Relaxed crystal structures

K3MnBr5 (P63/mcm), relaxed in r2SCAN+U+rVV10:
{"group": "P6_3/mcm", "cell": {"a": 9.207, "c": 7.301}, "sites": [["K", "6g", 0.5813, 0, 0.25], ["Mn", "2b", 0, 0, 0], ["Br", "6g", 0.2221, 0, 0.25], ["Br", "4d", "1/3", "2/3", 0]]}

Tl3MnBr5 (P63/mcm), relaxed in r2SCAN+U+rVV10:
{"group": "P6_3/mcm", "cell": {"a": 9.345, "c": 7.142}, "sites": [["Tl", "6g", 0.5782, 0, 0.25], ["Mn", "2b", 0, 0, 0], ["Br", "6g", 0.2208, 0, 0.25], ["Br", "4d", "1/3", "2/3", 0]]}

Tl3MnBr5 (C2/m), relaxed in r2SCAN+U+rVV10:
{"group": "C2/m", "cell": {"a": 9.338, "b": 16.234, "c": 7.126, "beta": 91.85}, "sites": [["Tl", "4i", 0.5784, 0, 0.7773], ["Tl", "8j", 0.2104, 0.2109, 0.7351], ["Mn", "2a", 0, 0, 0], ["Mn", "2c", 0, 0, 0.5], ["Br", "4g", 0, 0.3153, 0], ["Br", "4h", 0, 0.3523, 0.5], ["Br", "4i", 0.2201, 0, 0.7656], ["Br", "8j", 0.8888, 0.11, 0.7417]]}

Tl2MnBr5 (P3), relaxed in r2SCAN+U+rVV10:
{"group": "P3", "cell": {"a": 10.101, "c": 6.341}, "sites": [["Tl", "3d", 0.6296, 0.618, 0.31], ["Tl", "1b", "1/3", "2/3", 0.8283], ["Mn", "1a", 0, 0, 0.0048], ["Mn", "1a", 0, 0, 0.5216], ["Br", "3d", 0.1996, 0.2242, 0.2611], ["Br", "3d", 0.8054, 0.7681, 0.7624], ["Br", "3d", 0.4047, 0.4604, 0.7556], ["Br", "1b", "1/3", "2/3", 0.2629]]}

Li2MnBr4 (Cmmm), relaxed in r2SCAN+U+rVV10:
{"group": "Cmmm", "cell": {"a": 7.702, "b": 10.942, "c": 3.855}, "sites": [["Li", "4f", 0.25, 0.25, 0.5], ["Mn", "2a", 0, 0, 0], ["Br", "4h", 0.2443, 0, 0.5], ["Br", "4i", 0, 0.2456, 0]]}

Tl3MnBr5 (C2/c), relaxed in r2SCAN+U+rVV10:
{"group": "C2/c", "cell": {"a": 16.177, "b": 9.372, "c": 7.127, "beta": 91.83}, "sites": [["Tl", "4e", 0, 0.5785, 0.25], ["Tl", "8f", 0.2107, 0.211, 0.2258], ["Mn", "4a", 0, 0, 0], ["Br", "4e", 0, 0.2207, 0.25], ["Br", "8f", 0.1104, 0.8908, 0.2636], ["Br", "8f", 0.3327, 0.0319, 0.4999]]}
